Relaxed crystal structures

MnPdO4 (P21/c), relaxed in r2SCAN+U+rVV10:
{"group": "P2_1/c", "cell": {"a": 5.424, "b": 4.346, "c": 5.408, "beta": 113.31}, "sites": [["Mn", "2a", 0, 0, 0], ["Pd", "2d", 0.5, 0, 0.5], ["O", "4e", 0.1571, 0.2315, 0.3211], ["O", "4e", 0.3183, 0.7241, 0.6596]]}

KMnO2 (Pmmn), relaxed in HSE06:
{"group": "Pmmn", "origin": 2, "cell": {"a": 2.88, "b": 5.272, "c": 7.015}, "sites": [["Mn", "2a", 0.25, 0.25, 0.6123], ["K", "2a", 0.25, 0.25, 0.1255], ["O", "2b", 0.25, 0.75, 0.2067], ["O", "2b", 0.25, 0.75, 0.5666]]}

NaMnO2 (Pmmn), relaxed in HSE06:
{"group": "Pmmn", "origin": 2, "cell": {"a": 2.846, "b": 4.808, "c": 6.313}, "sites": [["Mn", "2a", 0.25, 0.25, 0.6229], ["Na", "2a", 0.25, 0.25, 0.122], ["O", "2b", 0.25, 0.75, 0.1756], ["O", "2b", 0.25, 0.75, 0.5823]]}

AgMnO2 (C2/m), relaxed in r2SCAN+U+rVV10:
{"group": "C2/m", "cell": {"a": 5.537, "b": 2.892, "c": 6.316, "beta": 101.11}, "sites": [["Mn", "2a", 0, 0, 0], ["Ag", "2d", 0, 0.5, 0.5], ["O", "4i", 0.3975, 0, 0.1654]]}
